Relaxed structures: Si0.28125Ge0.71875/Si on Si0.75Ge0.25(110)

Each layer is strained to the substrate's lattice, and an alloy is one quasirandom cell.

A superlattice of the two layers (Ge46Si82), relaxed in r2SCAN:
128
Lattice="7.7584 0 0 0 10.972 0 0 0 31.2184" pbc="T T T"
Ge 1.903 9.595 0.95
Si 7.737 0.029 0.991
Ge 1.932 4.063 1.003
Si 5.826 4.089 0.962
Ge 3.902 5.478 0.963
Ge 7.734 5.509 0.994
Si 5.853 9.605 0.975
Ge 3.901 10.971 0.962
Si 0.012 1.348 2.949
Ge 5.845 2.742 2.933
Ge 3.866 1.343 2.991
Si 1.915 2.703 2.969
Ge 3.894 6.855 2.962
Si 7.744 6.861 2.968
Ge 1.912 8.231 2.96
Ge 5.848 8.286 2.977
Ge 1.921 4.064 4.932
Ge 7.757 5.519 4.93
Ge 7.73 0.046 4.969
Ge 5.835 4.085 4.957
Ge 3.878 5.478 4.96
Ge 1.953 9.618 4.959
Si 5.808 9.622 4.962
Si 3.907 10.965 4.96
Ge 3.891 1.334 6.939
Si 7.747 1.334 6.991
Ge 1.908 2.714 6.961
Ge 5.852 2.748 6.988
Ge 3.889 6.848 6.967
Ge 7.749 6.847 6.959
Ge 1.936 8.249 6.962
Ge 5.823 8.299 6.959
Si 7.735 0.034 8.955
Ge 1.931 4.068 8.985
Si 5.827 4.093 8.958
Ge 3.905 5.461 8.96
Ge 7.732 5.496 8.987
Ge 1.901 9.614 8.96
Si 5.855 9.621 8.958
Ge 3.902 10.959 8.963
Si 0.012 1.351 10.913
Si 1.913 2.701 10.943
Ge 5.846 2.741 10.919
Ge 3.894 6.858 10.943
Si 7.743 6.859 10.949
Ge 1.909 8.226 10.949
Ge 5.85 8.284 10.944
Ge 3.866 1.35 10.974
Ge 7.733 0.049 12.932
Ge 1.921 4.062 12.904
Ge 5.835 4.085 12.94
Ge 0.002 5.522 12.915
Ge 3.875 5.478 12.939
Ge 1.952 9.612 12.947
Si 5.809 9.621 12.93
Si 3.904 10.964 12.939
Ge 3.883 1.314 14.933
Ge 5.815 8.288 14.921
Si 7.756 1.34 14.953
Ge 1.916 2.737 14.951
Ge 5.844 2.742 14.969
Ge 3.882 6.831 14.958
Ge 7.755 6.843 14.955
Ge 1.942 8.267 14.971
Si 7.757 0 16.89
Si 1.939 4.126 16.905
Si 5.82 4.126 16.921
Si 3.882 5.465 16.917
Si 7.756 5.469 16.913
Si 1.938 9.627 16.929
Si 5.821 9.623 16.909
Si 3.88 10.956 16.92
Si 0 1.384 18.8
Si 3.879 1.386 18.808
Si 1.939 2.74 18.807
Si 5.82 2.737 18.816
Si 0.001 6.865 18.808
Si 3.879 6.867 18.807
Si 1.938 8.222 18.812
Si 5.821 8.22 18.8
Si 1.94 4.124 20.715
Si 5.819 4.124 20.72
Si 0 5.483 20.717
Si 3.879 5.485 20.716
Si 1.94 9.607 20.717
Si 5.819 9.607 20.71
Si 0 10.968 20.709
Si 3.879 10.968 20.712
Si 0 1.378 22.622
Si 3.88 1.378 22.622
Si 1.94 2.739 22.624
Si 5.819 2.74 22.626
Si 0 6.866 22.624
Si 3.879 6.866 22.625
Si 1.939 8.226 22.625
Si 5.819 8.228 22.624
Si 1.939 4.122 24.534
Si 5.819 4.121 24.535
Si 0 5.483 24.533
Si 3.879 5.482 24.532
Si 1.939 9.609 24.531
Si 5.819 9.609 24.536
Si 0 10.971 24.536
Si 3.879 10.969 24.532
Si 0.001 1.381 26.45
Si 3.879 1.38 26.44
Si 1.94 2.742 26.446
Si 5.818 2.739 26.444
Si 0.001 6.866 26.442
Si 3.878 6.864 26.44
Si 1.94 8.227 26.438
Si 5.818 8.224 26.446
Si 5.819 4.125 28.35
Si 7.756 5.479 28.347
Si 1.94 9.611 28.344
Si 3.882 10.969 28.348
Si 1.939 4.125 28.358
Si 3.882 5.485 28.351
Si 5.818 9.61 28.355
Si 7.756 10.964 28.358
Si 3.886 1.396 30.241
Si 1.932 2.716 30.247
Si 3.886 6.883 30.245
Si 7.753 6.871 30.24
Si 1.933 8.206 30.229
Si 7.751 1.373 30.27
Si 5.825 2.743 30.256
Si 5.827 8.236 30.271
